Relaxed point defects in TlNbO4 (P2/c)

Each is one defect in a periodic cell, named by the atoms that it adds and removes. Nearby atoms may have rearranged, and its site needn't be the most stable one. Unless it was free, the lattice is the bulk crystal's, which may come from another functional.

One O vacancy (Nb16O63Tl16), relaxed in HSE06:
95
Lattice="9.939 -5.8973 -0.0435 -9.939 -5.8973 0.0435 0.2851 5.8973 -10.3983" pbc="T T T"
O 9.191 -0.595 -10.171
O -0.67 -0.575 -10.074
O 4.26 -0.546 -10.115
O -5.671 -0.574 -10.046
O -0.974 -3.662 -9.86
O 4.087 -3.692 -9.85
O 3.992 2.231 -9.87
O -0.991 2.297 -9.883
Nb 0.219 1.116 -9.244
Nb 0.263 -4.864 -9.118
Tl -7.179 -1.814 -9.079
Tl -2.21 -1.838 -9.107
Tl 7.687 -1.759 -9.118
Nb 5.226 1.041 -9.129
Nb -4.684 1.057 -9.059
Tl 2.355 -1.328 -8.783
O 1.55 2.1 -8.383
O 1.481 -3.779 -8.315
O -3.469 -3.684 -8.317
O -3.36 2.193 -8.291
O 1.257 -6.523 -8.112
O 6.237 -0.551 -8.089
O -3.635 -0.598 -8.041
O -0.499 0.421 -7.574
O -0.84 -5.362 -7.534
O -5.733 0.576 -7.476
O 4.139 0.573 -7.508
O 8.922 -2.258 -7.31
O -1.037 -2.224 -7.254
O 4.011 -2.275 -7.153
O -6.015 -2.205 -7.236
Nb 0.194 -6.935 -6.514
Tl -2.312 -4.131 -6.494
Tl 2.702 -4.069 -6.534
Nb -4.752 -1.047 -6.492
Nb 5.151 -1.033 -6.505
Tl 2.667 1.849 -6.497
Tl -2.307 1.884 -6.451
Nb 0.026 -1.044 -6.314
O 1.44 -2.148 -5.812
O -8.5 -2.211 -5.708
O -3.534 -2.235 -5.728
O 6.446 -2.164 -5.728
O 1.191 -5.3 -5.52
O -3.746 0.573 -5.46
O 1.174 0.559 -5.47
O -3.789 -5.296 -5.413
O -0.883 -6.46 -4.935
O 4.12 -6.48 -4.934
O 4.064 -0.562 -4.9
O -0.977 -0.636 -4.832
O 3.832 -3.705 -4.65
O 8.838 -3.736 -4.732
O -1.124 -3.646 -4.687
O -6.132 -3.671 -4.621
Tl -2.376 -7.651 -3.873
Tl 2.625 -7.672 -3.915
Nb -4.912 -4.862 -3.855
Nb 5.107 -4.859 -3.915
Nb 0.106 -4.83 -3.933
Tl 2.601 -1.825 -3.93
Tl -2.499 -1.865 -3.825
Nb 0.175 1.074 -3.848
O 1.349 -3.654 -3.183
O 6.331 -3.662 -3.186
O -3.666 -3.666 -3.117
O -8.569 -3.647 -3.088
O 1.114 -6.456 -2.933
O 6.081 -6.434 -2.875
O 1.1 -0.59 -2.922
O -3.873 -6.44 -2.842
O -0.989 -5.288 -2.361
O 4.012 -5.307 -2.318
O -0.932 0.6 -2.291
O -5.953 -5.283 -2.24
O -1.229 -8.093 -2.084
O 3.768 -8.092 -2.077
O -1.205 -2.22 -2.058
O 3.766 -2.185 -2.065
Nb -4.925 -6.92 -1.259
Nb 0.069 -6.944 -1.348
Nb 4.972 -6.922 -1.252
Tl -2.482 -4.086 -1.322
Tl 7.501 -4.074 -1.348
Tl 2.56 -4.04 -1.348
Nb 0.033 -1.044 -1.312
Tl -7.39 -3.992 -1.166
O 1.24 -8.119 -0.653
O 1.283 -2.219 -0.552
O -3.68 -8.11 -0.537
O -3.681 -2.207 -0.523
O 1.031 -5.267 -0.381
O -8.88 -5.325 -0.26
O -3.871 -5.335 -0.25
O 6.051 -5.289 -0.296
